Relaxed structures from a DFT study of these cases:
- tetraisopropoxohafnium adsorbed on bare C54-TiSi2(001)
- the reaction Hf(OiPr)4 → Hf(OiPr)3* + OiPr* (with further changes of bonds; Hf(OiPr)4 = tetraisopropoxohafnium) on bare C54-TiSi2(001)
- the reaction Hf(OiPr)4 → C12H27HfO4* + H* (by C-H scission; Hf(OiPr)4 = tetraisopropoxohafnium) on bare C54-TiSi2(001)

They can include metastable forms and reference structures, such as a clean host or a free molecule. Learned potentials proposed many of the starting structures, and made any amorphous part.

A slab (C12H28HfO4Si64Ti32), relaxed in r2SCAN+rVV10 with the first 48 atoms held:
141
Lattice="12.5473 0 0 -1.763 12.492 0 0 0 30" pbc="T T F"
Si 4.962 0.254 6
Ti 2.242 0.781 6
Si 12.07 1.307 6
Si 9.447 1.816 6
Ti 6.727 2.342 6
Si 4.008 2.869 6
Si 1.384 3.377 6
Ti 11.212 3.904 6
Si 8.493 4.43 6
Si 5.869 4.939 6
Ti 3.15 5.465 6
Si 0.43 5.992 6
Si 10.354 6.5 6
Ti 7.634 7.027 6
Si 4.915 7.553 6
Si 2.292 8.062 6
Ti -0.428 8.588 6
Si 9.4 9.115 6
Si 6.776 9.623 6
Ti 4.057 10.15 6
Si 1.338 10.676 6
Si -1.286 11.184 6
Ti 8.542 11.711 6
Si 5.822 12.238 6
Ti 0 0 8.127
Si 9.828 0.527 8.127
Si 7.204 1.035 8.127
Ti 4.485 1.562 8.127
Si 1.765 2.088 8.127
Si 11.689 2.596 8.127
Ti 8.97 3.123 8.127
Si 6.25 3.65 8.127
Si 3.627 4.158 8.127
Ti 0.907 4.684 8.127
Si 10.735 5.211 8.127
Si 8.112 5.719 8.127
Ti 5.392 6.246 8.127
Si 2.673 6.773 8.127
Si 0.049 7.281 8.127
Ti 9.877 7.808 8.127
Si 7.158 8.334 8.127
Si 4.534 8.842 8.127
Ti 1.814 9.369 8.127
Si -0.905 9.896 8.127
Si 9.019 10.404 8.127
Ti 6.299 10.93 8.127
Si 3.58 11.457 8.127
Si 0.956 11.965 8.127
Ti 10.74 1.573 10.239
Ti 7.193 4.678 10.244
Si 8.975 6.736 10.243
Si 7.218 12.002 10.235
Ti 6.279 0.002 10.317
Si 3.556 0.541 10.323
Si 0.92 1.05 10.251
Si 8.013 2.129 10.279
Si 5.404 2.622 10.265
Ti 2.691 3.126 10.275
Si -0.025 3.643 10.261
Si 9.924 4.123 10.279
Si 4.451 5.211 10.259
Si 1.837 5.716 10.317
Ti 11.652 6.238 10.282
Si 6.34 7.224 10.29
Ti 3.632 7.789 10.269
Si 0.91 8.292 10.308
Si 10.795 8.852 10.284
Ti 8.087 9.368 10.348
Si 5.392 9.883 10.255
Si 2.725 10.403 10.323
Ti 0.028 10.941 10.3
Si 9.861 11.497 10.329
Si 4.155 6.435 12.338
Si 7.592 10.912 12.336
Si -0.557 12.371 12.329
Si 11.156 0.397 12.447
Ti 8.454 0.822 12.376
Si 5.727 1.456 12.369
Si 3.133 1.823 12.432
Ti 0.442 2.342 12.414
Si 10.282 2.808 12.424
Si 7.641 3.461 12.437
Ti 4.919 3.928 12.421
Si 2.226 4.434 12.426
Si -0.387 4.818 12.356
Ti 9.485 5.427 12.398
Si 11.123 7.638 12.366
Si 8.566 7.816 12.353
Ti 5.938 8.568 12.391
Si 3.267 9.08 12.402
Si 0.482 9.523 12.351
Si 5.051 11.028 12.365
Si 6.768 5.872 12.456
Ti 2.213 11.665 12.545
Ti 1.345 7.032 12.592
Ti 10.302 10.171 12.612
O 10.041 10.235 14.416
H 5.988 9.299 14.541
O 1.29 7.373 14.614
Hf 2.087 9.311 14.597
O 1.903 11.401 14.566
H 5.44 7.572 14.754
H 2.463 0.452 15.167
H 0.465 5.599 15.215
H 8.149 10.351 15.154
H 4.847 1.161 15.307
C 5.84 8.462 15.25
H 10.997 0.064 15.421
C 9.19 10.4 15.521
H 2.925 5.532 15.58
C 1.454 12.281 15.61
C 0.98 6.45 15.677
H 6.815 8.216 15.674
O 3.581 9.106 15.807
H 9.307 8.3 16.002
C 4.378 0.613 16.127
H -0.849 7.49 16.115
H 5.405 11.026 16.164
C 9.405 11.765 16.154
C 2.263 5.972 16.329
C 4.873 8.949 16.326
H -0.005 10.831 16.267
C 9.416 9.264 16.504
H 10.429 11.854 16.523
C 0.039 7.14 16.643
H 3.363 12.458 16.589
C 0.808 11.431 16.691
H 2.78 6.81 16.804
H 4.031 1.337 16.869
H 10.425 9.323 16.92
C 5.351 10.255 16.939
H 8.718 11.911 16.991
H 2.045 5.218 17.087
H 0.537 8 17.107
H 4.828 8.177 17.11
H 1.553 10.771 17.152
H 8.703 9.315 17.331
H -0.272 6.464 17.443
H 6.343 10.138 17.381
H 0.383 12.052 17.483
H 4.662 10.589 17.716

A slab (C12H28HfO4Si64Ti32), relaxed in r2SCAN+rVV10 with the first 48 atoms held:
141
Lattice="12.5473 0 0 -1.763 12.492 0 0 0 30" pbc="T T F"
Si 4.962 0.254 6
Ti 2.242 0.781 6
Si 12.07 1.307 6
Si 9.447 1.816 6
Ti 6.727 2.342 6
Si 4.008 2.869 6
Si 1.384 3.377 6
Ti 11.212 3.904 6
Si 8.493 4.43 6
Si 5.869 4.939 6
Ti 3.15 5.465 6
Si 0.43 5.992 6
Si 10.354 6.5 6
Ti 7.634 7.027 6
Si 4.915 7.553 6
Si 2.292 8.062 6
Ti -0.428 8.588 6
Si 9.4 9.115 6
Si 6.776 9.623 6
Ti 4.057 10.15 6
Si 1.338 10.676 6
Si -1.286 11.184 6
Ti 8.542 11.711 6
Si 5.822 12.238 6
Ti 0 0 8.127
Si 9.828 0.527 8.127
Si 7.204 1.035 8.127
Ti 4.485 1.562 8.127
Si 1.765 2.088 8.127
Si 11.689 2.596 8.127
Ti 8.97 3.123 8.127
Si 6.25 3.65 8.127
Si 3.627 4.158 8.127
Ti 0.907 4.684 8.127
Si 10.735 5.211 8.127
Si 8.112 5.719 8.127
Ti 5.392 6.246 8.127
Si 2.673 6.773 8.127
Si 0.049 7.281 8.127
Ti 9.877 7.808 8.127
Si 7.158 8.334 8.127
Si 4.534 8.842 8.127
Ti 1.814 9.369 8.127
Si -0.905 9.896 8.127
Si 9.019 10.404 8.127
Ti 6.299 10.93 8.127
Si 3.58 11.457 8.127
Si 0.956 11.965 8.127
Si 9.886 4.187 10.243
Si 1.829 5.74 10.24
Ti 11.654 6.256 10.236
Si 0.885 8.334 10.25
Ti 8.094 9.363 10.25
Si 9.889 11.419 10.241
Si 3.577 0.501 10.302
Si 0.911 1.077 10.287
Ti 10.755 1.559 10.349
Si 8.06 2.07 10.252
Si 5.403 2.569 10.339
Ti 2.695 3.137 10.289
Ti 7.188 4.686 10.325
Si 4.467 5.198 10.306
Si 8.921 6.814 10.273
Si 6.308 7.303 10.265
Ti 3.598 7.806 10.276
Si 10.818 8.807 10.269
Si 5.355 9.902 10.261
Si 2.743 10.412 10.298
Ti 0.004 10.938 10.306
Si 7.235 11.913 10.297
Ti 4.531 12.482 10.257
Si -0.015 3.686 10.365
Si 3.149 1.748 12.329
Si 7.742 3.218 12.347
Si 0.543 9.497 12.345
Si 5.068 11.163 12.335
Ti 8.585 0.767 12.398
Si 5.898 1.246 12.428
Si 10.322 3.116 12.352
Si 2.149 4.503 12.378
Ti 9.358 5.502 12.372
Si 6.648 6.165 12.378
Si 4.054 6.46 12.407
Ti 1.367 7.027 12.379
Si 11.19 7.511 12.398
Si 8.532 8.114 12.425
Ti 5.801 8.613 12.415
Si 3.124 9.14 12.385
Ti 10.382 10.095 12.385
Si -0.583 12.366 12.372
Si 9.393 12.449 12.363
Si -0.45 5.146 12.482
Si 7.644 10.543 12.484
Ti 4.935 3.854 12.568
Ti 2.306 11.716 12.586
Ti 0.504 2.393 12.669
H 1.764 3.557 13.589
H 8.154 1.377 14.526
O 4.77 3.661 14.533
O 2.312 11.888 14.557
Hf 4.408 1.537 14.785
C 0.357 2.207 14.822
H 11.907 1.743 14.913
H 4.834 5.675 14.901
H 4.313 10.186 15.047
H 1.83 9.962 15.06
H 0.253 3.225 15.23
H 6.176 12.235 15.264
H 1.2 0.342 15.401
C 8.214 0.781 15.456
H 2.573 4.821 15.493
C 4.731 4.757 15.49
C 2.307 10.822 15.544
O 2.665 1.749 15.593
C 1.295 1.394 15.715
H 9.242 0.828 15.82
H 6.843 4.605 15.874
C 3.728 10.461 15.926
O 5.918 1.342 16.011
C 3.398 4.788 16.207
C 7.251 1.438 16.448
C 5.907 4.653 16.435
H 4.205 11.31 16.415
H 7.518 2.502 16.502
H 0.462 11.443 16.483
H 3.722 9.613 16.614
H 3.265 3.906 16.835
H 3.351 5.68 16.836
C 1.493 11.227 16.755
H 5.82 3.765 17.063
H 5.939 5.534 17.081
C 0.915 1.51 17.187
H 1.923 12.109 17.235
H -0.113 1.178 17.345
H 0.992 2.553 17.503
H 1.494 10.41 17.48
C 7.394 0.846 17.843
H 1.578 0.909 17.814
H 5.456 12.261 17.834
H 8.396 1.028 18.236
H 6.668 1.306 18.515

A slab (C12H28HfO4Si64Ti32), relaxed in r2SCAN+rVV10 with the first 48 atoms held:
141
Lattice="12.5473 0 0 -1.763 12.492 0 0 0 30" pbc="T T F"
Si 4.962 0.254 6
Ti 2.242 0.781 6
Si 12.07 1.307 6
Si 9.447 1.816 6
Ti 6.727 2.342 6
Si 4.008 2.869 6
Si 1.384 3.377 6
Ti 11.212 3.904 6
Si 8.493 4.43 6
Si 5.869 4.939 6
Ti 3.15 5.465 6
Si 0.43 5.992 6
Si 10.354 6.5 6
Ti 7.634 7.027 6
Si 4.915 7.553 6
Si 2.292 8.062 6
Ti -0.428 8.588 6
Si 9.4 9.115 6
Si 6.776 9.623 6
Ti 4.057 10.15 6
Si 1.338 10.676 6
Si -1.286 11.184 6
Ti 8.542 11.711 6
Si 5.822 12.238 6
Ti 0 0 8.127
Si 9.828 0.527 8.127
Si 7.204 1.035 8.127
Ti 4.485 1.562 8.127
Si 1.765 2.088 8.127
Si 11.689 2.596 8.127
Ti 8.97 3.123 8.127
Si 6.25 3.65 8.127
Si 3.627 4.158 8.127
Ti 0.907 4.684 8.127
Si 10.735 5.211 8.127
Si 8.112 5.719 8.127
Ti 5.392 6.246 8.127
Si 2.673 6.773 8.127
Si 0.049 7.281 8.127
Ti 9.877 7.808 8.127
Si 7.158 8.334 8.127
Si 4.534 8.842 8.127
Ti 1.814 9.369 8.127
Si -0.905 9.896 8.127
Si 9.019 10.404 8.127
Ti 6.299 10.93 8.127
Si 3.58 11.457 8.127
Si 0.956 11.965 8.127
Ti 10.746 1.564 10.243
Si 5.392 2.633 10.244
Si -0.001 3.616 10.243
Ti 7.192 4.685 10.245
Si 7.205 12 10.248
Ti 6.283 -0.001 10.322
Si 3.573 0.495 10.296
Si 0.94 1.013 10.256
Si 8.022 2.135 10.28
Ti 2.698 3.12 10.297
Si 9.918 4.113 10.279
Si 4.45 5.241 10.264
Si 1.821 5.751 10.292
Ti 11.65 6.248 10.324
Si 8.967 6.741 10.251
Si 6.332 7.232 10.303
Ti 3.614 7.801 10.252
Si 0.891 8.337 10.348
Si 10.791 8.861 10.26
Ti 8.089 9.369 10.348
Si 5.386 9.872 10.259
Ti 0.021 10.93 10.271
Si 9.847 11.511 10.295
Si 2.742 10.382 10.355
Si 5.782 1.518 12.337
Si -0.389 4.734 12.334
Si -0.538 12.277 12.339
Ti 8.459 0.841 12.373
Si 3.211 1.712 12.385
Ti 0.516 2.319 12.389
Ti 4.877 3.937 12.389
Si 2.188 4.523 12.371
Ti 9.483 5.406 12.373
Si 4.158 6.499 12.353
Si 11.09 7.727 12.365
Si 8.564 7.815 12.39
Ti 5.947 8.578 12.429
Si 3.255 9.005 12.429
Si 0.425 9.65 12.421
Ti 10.229 10.177 12.406
Si 7.606 10.924 12.379
Si 5.075 11.024 12.352
Si 11.186 0.381 12.468
Si 10.353 2.757 12.458
Si 7.592 3.486 12.456
Si 6.755 5.865 12.469
Ti 1.369 7.022 12.605
Ti 2.265 11.697 12.596
H -1.471 10.629 14.409
O 1.342 7.242 14.575
O 2.286 11.429 14.574
H 5.456 7.726 14.723
Hf 1.894 9.336 14.799
H 5.833 9.501 14.77
H 9.584 9.768 15.023
H 5.194 1.426 15.148
H 0.174 4.788 15.139
H 2.663 4.897 15.233
H -1.137 8.233 15.225
H 2.696 1.183 15.306
C 10.563 10.186 15.285
C 5.753 8.573 15.359
H 6.24 0.042 15.497
H -0.815 6.145 15.702
C 5.348 0.581 15.823
H 3.476 6.358 15.819
C 1.323 6.486 15.809
H 6.734 8.353 15.783
C 2.375 12.162 15.821
C 0.105 5.586 15.881
O 3.435 9.004 15.933
C -1.069 9.118 15.876
O 0.269 9.562 15.886
C 2.615 5.706 15.966
H 10.403 11.023 15.969
H 0.235 12.216 16.046
C 2.842 0.415 16.07
C 4.711 8.773 16.462
H 1.257 7.23 16.615
H 2.508 11.406 16.607
H 5.52 0.969 16.829
H 5.197 10.843 16.817
H 0.045 5.129 16.871
H 2.872 0.899 17.048
H 2.669 5.271 16.967
H 4.668 7.846 17.054
H 10.015 8.376 17.287
C 11.047 8.736 17.282
C 5.106 9.916 17.385
H -0.858 7.947 17.678
H 11.12 9.602 17.944
H 6.063 9.712 17.869
H 4.348 10.054 18.158
